Relaxed structures from a DFT study of these cases:
- an O vacancy with added NH near the interface of amorphous HfO2 on amorphous InGa3Zn2O8
- an O vacancy near the interface of amorphous HfO2 on amorphous InGa3Zn2O8

They can include metastable forms and reference structures, such as a clean host or a free molecule. Learned potentials proposed many of the starting structures, and made any amorphous part.

A periodic cell (Ga30HHf40In10NO159Zn20), relaxed in r2SCAN:
261
Lattice="11 0 0 0 11 0 0 0 25.96" pbc="T T T"
O 6.284 8.425 0.011
Ga 0.902 4.834 0.175
O 0.68 1.331 0.375
Ga 1.827 9.363 0.551
O 4.535 5.741 0.748
O 4.304 10.989 0.656
O 10.307 5.826 0.926
O 0.504 8.098 0.855
O 3.456 8.459 0.911
Zn 4.808 1.882 0.992
In 9.782 2.447 1.092
O 7.743 9.966 1.299
Zn 7.328 0.852 1.707
O 1.854 5.513 1.662
O 7.195 5.855 1.699
Zn 7.096 7.973 1.771
In 9.826 9.798 1.811
O 1.083 10.378 1.944
Ga 1.437 1.296 2.134
O 6.253 2.622 2.135
Zn 5.726 4.574 2.077
Ga 4.521 9.774 2.091
O 3.189 2.032 2.178
Ga 0.529 6.772 2.263
O 9.03 7.767 2.334
O 0.615 3.039 2.368
O 9.371 0.86 2.457
O 8.925 3.73 2.549
Ga 8.902 5.621 2.532
In 3.487 6.768 2.467
Zn 2.653 3.844 2.698
O 5.245 8.08 2.862
O 5.794 0.057 2.966
O 1.731 7.855 3.152
O 4.254 4.906 3.382
O 10.6 5.804 3.548
O 3.371 10.165 3.487
Zn 7.579 2.865 3.625
Zn 4.077 1.01 3.711
Ga 1.528 9.663 3.732
Ga 0.165 4.071 3.871
O 10.319 9.639 3.964
O 1.183 0.767 4.062
O 8.177 6.051 4.288
In 10.086 0.791 4.494
In 9.063 7.956 4.484
Ga 6.75 10.652 4.466
O 1.898 4.281 4.55
Ga 5.449 7.891 4.725
O 7.105 8.889 4.695
O 8.012 0.989 4.916
O 3.471 6.912 4.88
O 10.242 2.968 5.017
O 6.61 3.559 5.091
O 3.681 1.999 5.25
Ga 3.461 5.063 5.158
Ga 7.206 5.196 5.545
O 1.625 9.329 5.59
O 5.88 6.435 5.723
O 5.85 0.246 5.96
In 1.899 1.28 6.006
Ga 2.761 8.036 6.133
Zn 5.057 2.923 6.158
O 9.748 7.905 6.439
O 4.573 8.702 6.357
O 10.804 0.329 6.537
Ga 7.422 1.14 6.75
Zn 0.018 9.321 6.679
Ga 10.419 3.419 6.79
O 4.05 4.537 6.836
Ga 4.727 10.399 7.118
O 1.031 2.669 7.304
O 7.915 5.207 7.268
O 10.505 5.165 7.28
O 3.016 0.044 7.383
Zn 5.653 7.215 7.437
O 9.051 2.328 7.527
O 6.269 2.335 7.572
Ga 9.069 6.656 7.611
O 2.008 7.458 7.708
O 8.272 10.765 7.741
Ga 9.885 0.639 8.162
O 7.399 7.689 8.175
Zn 0.891 5.912 8.255
O 5.742 10.456 8.639
In 7.663 3.618 8.663
O 0.358 9.825 8.659
Ga 4.175 4.69 8.758
Ga 7.39 9.437 8.828
O 4.504 6.676 8.893
Ga 2.163 10.364 8.878
Zn 1.752 2.677 9.011
Zn 5.382 1.592 9.205
O 3.729 2.916 9.189
O 10.156 6.932 9.2
O 5.97 4.636 9.536
Ga 2.808 7.426 9.456
O 2.325 5.508 9.59
O 3.422 9.209 9.564
O 1.916 0.804 9.95
O 9.876 1.009 9.984
Ga 10.655 8.698 10.006
O 7.147 2.034 10.05
O 8.866 9.368 10.115
In 6.214 6.603 10.279
O 8.859 4.151 10.389
O 6.312 8.79 10.454
Ga 9.491 5.874 10.645
O 1.295 7.868 10.617
O 1.11 3.201 10.74
Ga 4.812 9.941 10.678
O 4.74 0.767 10.818
Ga 8.279 0.887 10.963
Zn 0.457 0.397 11.075
O 8.088 6.871 11.163
In 3.202 2.058 11.292
Ga 1.794 4.888 11.371
Zn 7.07 3.348 11.528
Ga 7.836 8.825 11.647
O 10.911 5.37 11.678
O 3.427 4.07 11.823
In 10.223 3.129 11.919
O 4.939 6.633 11.937
O 10.968 9.581 11.857
O 7.486 10.688 12.11
O 4.404 9.43 12.393
O 8.361 2.031 12.463
Ga 1.044 8.067 12.515
Ga 4.8 4.956 12.63
O 10.881 1.237 12.681
O 1.987 6.336 12.846
O 2.603 1.033 12.991
N 6.338 4.022 13.075
Zn 5.555 8.082 13.16
O 7.462 8.264 13.338
O 0.899 3.669 13.358
H 8.345 4.601 13.42
Zn 10.216 10.51 13.393
O 10.495 7.414 13.461
Zn 3.29 10.307 13.591
O 9.275 4.386 13.66
Hf 0.175 5.518 13.872
Hf 7.183 0.875 13.993
O 1.999 8.65 14.072
Hf 1.246 1.879 14.221
Zn 8.852 7.569 14.443
O 4.277 5.199 14.5
O 8.732 10.715 14.592
Hf 3.135 6.894 14.68
O 5.401 1.876 14.817
O 4.88 7.911 14.971
Hf 5.752 3.912 15.051
O 0.399 10.969 15.118
O 6.112 10.502 15.24
O 10.537 2.399 15.31
O 1.629 5.671 15.317
O 8.014 2.116 15.388
O 3.118 10.618 15.504
O 2.47 2.562 15.632
O 7.321 4.99 15.718
O 10.135 5.713 15.675
Hf 9.154 3.92 15.9
Hf 9.627 0.82 16.055
O 8.022 7.841 16.125
Hf 1.457 9.49 16.161
Hf 4.688 0.628 16.271
Hf 6.188 8.74 16.365
O 2.638 7.668 16.574
O 10.959 8.027 16.7
O 5.424 3.939 17.137
Hf 0.725 6.155 17.07
O 0.128 3.94 17.159
Hf 1.988 3.057 17.431
O 10.117 10.329 17.436
O 5.514 7.171 17.583
O 4.832 9.759 17.603
O 6.096 1.149 17.662
O 8.524 4.235 17.776
Hf 6.858 5.543 17.789
Hf 9.136 8.435 17.768
O 3.602 1.775 17.912
O 9.5 1.805 17.868
O 7.46 9.614 17.921
O 2.147 9.992 17.918
O 2.321 4.972 18.015
Hf 3.675 8.081 18.379
O 1.081 1.593 18.53
O 8.27 6.787 18.692
Hf 5.379 2.779 18.821
Hf 10.118 3.59 18.94
O 10.806 5.722 18.917
O 1.699 7.525 19.032
Hf 10.249 0.39 19.166
Hf 2.788 0.387 19.337
Hf 6.6 10.974 19.283
O 6.221 4.678 19.504
O 10.167 8.4 19.558
O 3.895 6.456 19.683
O 7.045 2.058 19.829
Hf 1.843 5.641 19.942
O 4.754 0.894 20.004
O 3.446 9.409 20.043
O 8.524 10.776 20.101
O 0.917 3.803 20.203
O 0.875 10.727 20.225
O 10.004 2.021 20.426
O 4.245 3.416 20.423
O 8.982 4.484 20.355
Hf 9.494 6.476 20.454
Hf 0.966 8.733 20.552
O 6.251 9.748 20.931
O 2.465 1.532 21.095
Hf 4.79 5.315 21.175
Hf 7.61 3.303 21.294
O 0.439 6.737 21.297
O 8.113 7.677 21.337
Hf 0.669 2.232 21.501
O 2.716 5.574 21.76
Hf 8.199 9.624 21.81
Hf 4.466 9.031 21.854
Hf 4.278 1.989 22.002
O 6.668 4.923 22.037
O 5.347 7.173 22.019
O 10.348 9.414 21.965
O 2.356 8.413 22.104
O 6.272 2.138 22.51
O 9.164 5.743 22.547
O 4.312 10.944 22.524
O 8.745 2.786 22.896
O 4.285 3.954 22.901
Hf 7.274 6.702 22.983
O 0.553 3.45 23.075
Hf 1.692 6.756 23.087
O 0.501 0.917 23.21
O 7.188 8.752 23.457
O 8.747 10.749 23.488
Hf 9.742 4.312 23.808
Hf 10.745 10.139 23.765
O 3.224 1.694 24.004
O 0.426 8.198 23.998
O 4.292 8.901 24.013
Hf 7.148 2.216 24.41
O 3.139 6.341 24.419
O 0.343 5.771 24.491
O 5.822 5.965 24.486
Hf 3.978 10.84 24.555
O 6.124 0.316 24.7
Hf 1.33 2.156 24.661
Hf 4.189 4.476 24.782
O 8.438 6.757 24.797
O 1.946 10.302 24.947
O 8.087 3.974 24.994
Hf 7.546 9.949 25.132
O 5.474 3.007 25.407
Hf 10.231 7.341 25.387
Hf 4.657 7.451 25.378
O 10.72 3.475 25.496
O 2.372 3.809 25.463
O 9.662 9.429 25.499
Zn 7.271 5.499 25.801
O 8.258 1.32 25.883

A periodic cell (Ga30HHf40In10NO159Zn20, charge +3, net moment 1 μB), relaxed in r2SCAN:
261
Lattice="11 0 0 0 11 0 0 0 25.96" pbc="T T T"
O 6.312 8.413 0.001
Ga 0.875 4.857 0.214
O 0.629 1.331 0.356
Ga 1.832 9.365 0.545
O 4.291 10.992 0.645
O 4.522 5.75 0.716
O 0.604 8.018 0.786
O 10.284 5.839 0.947
O 3.471 8.471 0.908
Zn 4.774 1.893 0.985
In 9.732 2.447 1.084
O 7.711 9.968 1.334
Zn 7.288 0.861 1.733
O 1.846 5.51 1.7
O 7.197 5.889 1.708
Zn 7.105 7.984 1.787
In 9.801 9.84 1.837
O 1.037 10.365 1.926
Ga 1.407 1.301 2.111
O 6.224 2.624 2.141
Zn 5.739 4.585 2.086
Ga 4.513 9.777 2.088
O 3.162 2.028 2.165
Ga 0.519 6.788 2.277
O 9.085 7.803 2.318
O 0.599 3.04 2.365
O 9.347 0.876 2.469
O 8.896 3.726 2.545
Ga 8.914 5.606 2.521
In 3.475 6.773 2.462
Zn 2.657 3.841 2.699
O 5.243 8.075 2.853
O 5.783 0.055 2.983
O 1.714 7.869 3.174
O 4.268 4.9 3.373
O 3.355 10.175 3.469
Zn 7.561 2.869 3.621
O 10.601 5.798 3.562
Zn 4.072 1.019 3.683
Ga 1.52 9.68 3.73
Ga 0.195 4.075 3.874
O 10.328 9.66 4.011
O 1.19 0.761 4.056
O 8.178 6.066 4.273
In 10.102 0.814 4.5
In 9.086 7.954 4.473
Ga 6.758 10.632 4.462
O 1.926 4.257 4.573
Ga 5.479 7.854 4.697
O 7.12 8.868 4.686
O 8.032 0.961 4.929
O 3.494 6.887 4.866
O 10.265 2.963 5.015
O 6.659 3.544 5.132
O 3.729 1.985 5.249
Ga 3.499 5.035 5.162
Ga 7.246 5.195 5.546
O 1.657 9.356 5.609
O 5.898 6.41 5.727
O 5.902 0.199 5.997
In 1.949 1.253 5.99
Ga 2.774 8.029 6.088
Zn 5.108 2.887 6.161
O 4.588 8.681 6.348
O 9.767 7.907 6.442
O 10.845 0.361 6.579
Zn 0.007 9.362 6.629
Ga 7.469 1.091 6.745
Ga 10.506 3.371 6.776
O 4.104 4.514 6.863
Ga 4.768 10.36 7.131
O 10.603 5.126 7.249
O 1.141 2.688 7.294
O 7.998 5.189 7.265
O 3.089 0.068 7.408
Zn 5.639 7.251 7.397
O 6.326 2.283 7.587
O 9.146 2.312 7.569
Ga 9.229 6.567 7.56
O 2.109 7.383 7.688
O 8.333 10.769 7.791
Ga 9.947 0.634 8.239
Zn 1.037 5.832 8.175
O 7.406 7.633 8.219
In 7.756 3.567 8.619
O 0.412 9.81 8.642
O 5.79 10.339 8.672
Ga 4.295 4.662 8.76
Ga 7.492 9.406 8.822
Ga 2.199 10.361 8.857
Zn 1.817 2.638 9.008
O 4.618 6.673 8.964
Zn 5.474 1.511 9.216
O 10.291 6.864 9.164
O 3.831 2.895 9.269
Ga 2.885 7.404 9.419
O 6.106 4.609 9.537
O 3.454 9.189 9.541
O 2.478 5.445 9.581
O 1.925 0.785 9.944
In 6.501 6.619 10.049
Ga 10.751 8.651 9.958
O 9.913 1.048 10.095
O 7.166 2.075 10.08
O 8.976 9.291 10.053
O 8.945 4.107 10.429
Ga 9.665 5.813 10.609
O 1.381 7.798 10.612
O 6.465 8.755 10.555
Ga 4.895 9.829 10.616
O 1.206 3.16 10.766
O 4.881 0.647 10.863
Ga 8.282 1.002 11.045
O 8.284 6.834 11.135
Zn 0.513 0.389 11.174
In 3.311 1.958 11.215
Ga 1.973 4.835 11.303
Zn 7.101 3.613 11.441
Ga 8.065 8.74 11.64
O 0.073 5.291 11.661
O 0.026 9.565 11.818
In 10.34 3.117 11.946
O 3.466 3.851 12.117
O 5.694 6.153 12.097
O 4.462 9.112 12.297
O 8.015 10.634 12.253
N 6.442 5.141 12.51
Ga 1.104 8.065 12.466
O 7.972 2.17 12.552
O 2.611 0.747 12.743
O 10.82 1.246 12.845
O 2.14 6.19 12.835
Zn 5.786 8.026 13.164
Zn 9.976 10.366 13.312
H 6.894 5.379 13.402
O 10.605 7.398 13.387
O 7.67 8.197 13.354
Zn 3.437 10.133 13.482
O 1.125 3.475 13.576
O 9.61 4.202 13.675
Hf 0.17 5.492 13.797
Ga 2.874 3.972 13.877
O 2.104 8.603 14.002
Hf 7.346 0.883 14.09
Hf 1.435 1.358 14.239
O 4.184 5.127 14.53
Zn 8.982 7.512 14.585
Hf 3.162 6.941 14.672
O 5.658 1.986 14.792
O 8.724 10.653 14.837
O 4.952 7.814 14.905
O 0.285 10.646 14.915
O 5.986 10.504 15.118
O 7.18 4.892 15.242
O 8.441 2.14 15.334
O 2.96 2.706 15.294
Hf 5.526 3.901 15.323
O 1.628 5.614 15.285
O 2.889 10.92 15.274
O 10.014 5.938 15.522
Hf 8.998 4.115 15.688
O 0.485 1.893 15.958
Hf 1.418 9.428 16.136
Hf 4.631 0.608 16.24
Hf 9.809 0.803 16.152
O 7.963 7.822 16.206
Hf 6.163 8.782 16.346
O 2.613 7.703 16.52
O 10.892 8.094 16.696
O 10.877 4.066 16.938
Hf 0.589 6.154 17.012
Hf 1.778 2.982 17.149
O 5.352 4.083 17.217
O 4.655 9.817 17.353
O 5.97 1.212 17.633
O 8.328 4.4 17.582
O 5.443 7.267 17.595
O 10.034 10.386 17.556
O 3.458 1.841 17.781
Hf 9.055 8.527 17.823
O 2.045 10.164 17.805
O 9.445 1.861 17.901
O 7.326 9.681 17.933
O 2.088 4.849 17.95
Hf 6.782 5.695 18.023
Hf 3.595 8.104 18.401
O 1.011 1.838 18.636
O 10.671 5.796 18.814
O 8.141 6.923 18.797
Hf 5.237 2.817 18.877
Hf 9.997 3.689 18.854
O 1.629 7.568 18.971
Hf 6.535 0.066 19.331
Hf 2.658 0.521 19.312
Hf 10.137 0.506 19.28
O 6.059 4.773 19.564
O 3.795 6.449 19.623
O 10.099 8.425 19.57
O 6.935 2.134 19.82
O 4.641 0.959 19.936
Hf 1.762 5.672 19.894
O 3.408 9.469 19.96
O 8.437 10.841 20.137
O 8.762 4.553 20.158
O 0.818 10.77 20.154
O 0.658 3.979 20.268
O 4.14 3.451 20.447
O 9.852 2.146 20.478
Hf 9.449 6.49 20.474
Hf 0.887 8.776 20.55
O 6.197 9.821 20.951
O 2.355 1.64 21.106
Hf 4.699 5.347 21.235
O 0.394 6.784 21.253
Hf 7.611 3.316 21.351
O 8.098 7.707 21.363
Hf 0.565 2.388 21.532
O 2.628 5.595 21.721
Hf 4.388 9.074 21.843
O 10.315 9.499 21.941
Hf 8.152 9.648 21.86
O 5.304 7.212 21.978
Hf 4.178 2.046 22.057
O 6.606 4.919 22.05
O 2.316 8.438 22.059
O 9.117 5.647 22.409
O 6.207 2.169 22.493
O 4.208 10.986 22.493
O 4.218 4.011 22.92
O 8.682 2.845 22.981
Hf 7.25 6.688 22.962
O 0.474 3.536 23.127
Hf 1.646 6.772 23.087
O 0.442 0.978 23.204
O 7.245 8.721 23.515
O 8.721 10.777 23.509
Hf 10.72 10.186 23.773
Hf 9.632 4.43 23.933
O 0.346 8.215 23.942
O 3.17 1.731 24.007
O 4.294 8.938 23.985
Hf 7.095 2.208 24.422
O 3.126 6.389 24.382
O 0.333 5.807 24.514
O 5.817 5.999 24.469
Hf 3.931 10.869 24.547
O 6.07 0.314 24.654
Hf 1.264 2.211 24.661
O 8.545 6.491 24.688
Hf 4.145 4.51 24.83
O 1.915 10.292 24.928
O 8.036 3.908 25.134
Hf 7.521 9.998 25.174
O 5.415 3.009 25.398
Hf 10.22 7.377 25.402
Hf 4.657 7.49 25.36
O 10.685 3.506 25.527
O 2.337 3.841 25.481
O 9.64 9.424 25.521
Zn 7.208 5.495 25.817
O 8.194 1.249 25.879

A periodic cell (Ga30HHf40In10NO159Zn20), relaxed in r2SCAN:
261
Lattice="11 0 0 0 11 0 0 0 25.96" pbc="T T T"
O 6.288 8.39 0.008
Ga 0.862 4.83 0.199
O 0.611 1.312 0.357
Ga 1.812 9.329 0.548
O 4.51 5.732 0.741
O 4.28 10.977 0.658
O 0.551 8.015 0.812
O 3.454 8.448 0.914
Zn 4.76 1.88 0.973
O 10.267 5.813 0.958
In 9.706 2.432 1.066
O 7.687 9.955 1.333
Zn 7.267 0.847 1.709
O 1.829 5.496 1.686
O 7.176 5.854 1.695
Zn 7.082 7.959 1.778
In 9.781 9.815 1.817
O 1.035 10.351 1.923
Ga 1.392 1.288 2.101
O 6.215 2.61 2.132
Zn 5.709 4.564 2.076
Ga 4.503 9.765 2.088
O 3.149 2.017 2.162
Ga 0.507 6.764 2.275
O 9.045 7.78 2.31
O 0.582 3.03 2.36
O 9.338 0.86 2.456
Ga 8.893 5.601 2.508
In 3.468 6.76 2.458
O 8.896 3.713 2.555
Zn 2.625 3.829 2.686
O 5.237 8.073 2.856
O 5.763 0.056 2.98
O 1.707 7.849 3.161
O 4.234 4.886 3.366
O 3.343 10.161 3.472
Zn 7.546 2.854 3.619
O 10.581 5.796 3.567
Zn 4.048 1.009 3.691
Ga 1.503 9.663 3.717
Ga 0.153 4.061 3.864
O 1.175 0.762 4.04
O 10.305 9.641 3.974
O 8.148 6.07 4.244
In 10.088 0.799 4.481
In 9.065 7.947 4.47
Ga 6.749 10.654 4.458
O 1.885 4.257 4.557
Ga 5.463 7.885 4.705
O 7.114 8.892 4.684
O 8.023 0.984 4.915
O 3.482 6.891 4.854
O 10.241 2.967 5.027
O 6.582 3.576 5.071
Ga 3.454 5.041 5.139
O 3.688 1.99 5.247
Ga 7.211 5.201 5.515
O 1.623 9.325 5.577
O 5.915 6.462 5.738
O 5.881 0.244 5.968
In 1.905 1.268 5.991
Ga 2.767 8.031 6.086
Zn 5.06 2.915 6.167
O 4.572 8.701 6.314
O 9.729 7.901 6.447
O 10.839 0.319 6.514
Zn 0.025 9.303 6.665
Ga 7.479 1.112 6.753
Ga 10.431 3.399 6.798
O 4.062 4.556 6.819
Ga 4.744 10.386 7.096
O 8 5.181 7.196
O 1.042 2.649 7.318
O 10.554 5.144 7.32
O 3.035 0.034 7.366
Zn 5.65 7.252 7.426
O 6.321 2.321 7.542
O 9.085 2.292 7.538
Ga 9.14 6.608 7.612
O 2.022 7.445 7.668
O 8.338 10.745 7.769
Ga 9.973 0.614 8.163
Zn 1.002 5.849 8.203
O 7.419 7.606 8.285
In 7.687 3.647 8.631
O 0.369 9.834 8.648
O 5.797 10.32 8.582
Ga 4.22 4.716 8.747
Ga 7.456 9.407 8.822
O 4.53 6.745 8.907
Ga 2.179 10.39 8.872
Zn 1.796 2.683 9.007
O 3.793 2.913 9.094
Zn 5.495 1.59 9.158
O 10.169 6.955 9.229
O 6.023 4.723 9.416
Ga 2.816 7.442 9.412
O 2.391 5.509 9.564
O 3.423 9.215 9.551
O 1.958 0.821 9.948
O 9.992 1 9.985
Ga 10.697 8.739 10.047
O 7.157 2.189 10.075
In 6.324 6.662 10.182
O 8.893 9.349 10.17
O 8.961 4.148 10.298
O 6.421 8.822 10.509
O 4.785 0.69 10.646
Ga 9.706 5.787 10.611
O 1.331 7.879 10.599
Ga 4.841 9.887 10.636
O 1.315 3.193 10.799
Ga 8.375 1.129 10.87
Zn 0.555 0.47 11.162
In 3.392 2.102 11.161
O 8.155 6.473 11.308
Ga 2.007 4.915 11.42
O 3.691 4.127 11.626
Zn 7.521 3.704 11.679
O 0.091 5.318 11.676
Ga 7.814 9.301 11.717
O 0.049 9.652 11.832
O 5.366 6.475 12
O 7.44 0.046 12.064
In 10.591 3.129 12.143
H 8.068 7.006 12.165
O 8.731 2.189 12.366
O 4.53 9.308 12.359
Ga 1.175 8.125 12.492
Ga 5.085 4.782 12.598
O 2.141 6.383 12.792
O 3.127 1.11 12.94
O 0.299 1.242 12.927
O 7.74 8.169 13.119
N 6.336 3.485 13.174
Zn 5.732 7.998 13.179
O 1.328 3.743 13.418
O 10.639 7.45 13.363
Zn 10.284 10.551 13.41
Zn 3.55 10.287 13.603
O 9.684 4.32 13.755
Hf 7.359 1.446 13.876
Hf 0.262 5.556 13.868
O 2.174 8.666 14.034
Hf 1.902 1.994 14.215
O 4.273 5.189 14.296
O 8.709 0.038 14.464
Zn 9.146 7.772 14.543
Hf 3.192 6.879 14.639
O 4.975 7.783 14.934
O 5.71 1.836 15.086
Hf 5.371 3.82 15.246
O 5.881 10.345 15.239
O 0.073 10.375 15.156
O 8.528 2.363 15.289
O 1.653 5.718 15.343
O 2.904 10.961 15.349
O 3.165 2.892 15.555
O 10.059 6.046 15.595
Hf 8.91 4.329 15.717
O 7.02 5.059 15.699
O 0.65 1.845 15.824
Hf 9.855 0.861 16.023
O 8.053 8.079 16.042
Hf 1.516 9.446 16.116
Hf 4.673 0.518 16.313
Hf 6.143 8.728 16.397
O 2.675 7.677 16.565
O 10.963 8.118 16.817
O 10.946 4.066 16.927
Hf 0.659 6.209 17.066
Hf 1.833 2.98 17.192
O 5.311 3.955 17.248
O 4.647 9.72 17.528
O 9.79 10.431 17.503
O 5.436 7.149 17.613
O 5.971 1.113 17.75
O 8.418 4.306 17.688
O 9.519 1.87 17.826
Hf 9.058 8.501 17.803
O 3.443 1.788 17.923
Hf 6.741 5.53 17.895
O 1.993 10.168 17.864
O 2.139 4.827 18.018
O 7.265 9.534 18.064
Hf 3.631 8.032 18.404
O 0.975 1.81 18.676
O 8.176 6.817 18.661
Hf 10.047 3.649 18.818
Hf 5.222 2.746 18.892
O 10.726 5.746 18.863
O 1.649 7.502 18.993
Hf 10.118 0.485 19.199
Hf 2.632 0.471 19.35
Hf 6.516 10.974 19.376
O 6.104 4.655 19.575
O 10.105 8.399 19.57
O 3.822 6.396 19.676
O 6.932 2.054 19.858
Hf 1.77 5.611 19.93
O 4.621 0.9 20.046
O 3.33 9.402 20.022
O 8.839 4.511 20.215
O 0.752 10.746 20.193
O 8.438 10.797 20.159
O 0.695 3.924 20.331
O 9.811 2.102 20.445
Hf 9.44 6.466 20.423
O 4.109 3.414 20.466
Hf 0.912 8.743 20.521
O 6.177 9.759 21.022
O 2.324 1.58 21.158
Hf 4.72 5.292 21.218
Hf 7.611 3.289 21.283
O 0.388 6.762 21.268
O 8.053 7.665 21.319
Hf 0.52 2.31 21.507
O 2.641 5.572 21.764
Hf 8.161 9.602 21.846
Hf 4.364 9.025 21.854
Hf 4.172 1.988 22.032
O 5.291 7.171 22.014
O 10.295 9.426 21.973
O 6.617 4.888 22.06
O 2.282 8.419 22.114
O 9.126 5.675 22.438
O 6.193 2.135 22.507
O 4.18 10.935 22.523
O 4.216 3.963 22.927
Hf 7.246 6.659 22.945
O 8.67 2.819 22.951
O 0.444 3.473 23.125
Hf 1.627 6.747 23.081
O 0.422 0.928 23.226
O 7.261 8.679 23.526
O 8.701 10.752 23.513
Hf 10.695 10.143 23.772
Hf 9.63 4.385 23.889
O 3.157 1.695 24.036
O 0.337 8.183 23.985
O 4.28 8.9 24.007
Hf 7.085 2.185 24.389
O 3.099 6.355 24.413
O 0.313 5.774 24.52
O 5.795 5.957 24.48
Hf 1.249 2.179 24.648
Hf 3.913 10.836 24.555
O 6.058 0.289 24.666
O 8.507 6.485 24.716
Hf 4.129 4.477 24.806
O 1.906 10.259 24.943
O 8.035 3.876 25.112
Hf 7.504 9.966 25.162
O 5.414 2.993 25.401
Hf 10.19 7.338 25.404
Hf 4.642 7.447 25.358
O 10.669 3.486 25.525
O 2.323 3.809 25.484
O 9.613 9.396 25.531
Zn 7.194 5.447 25.805
O 8.187 1.235 25.874
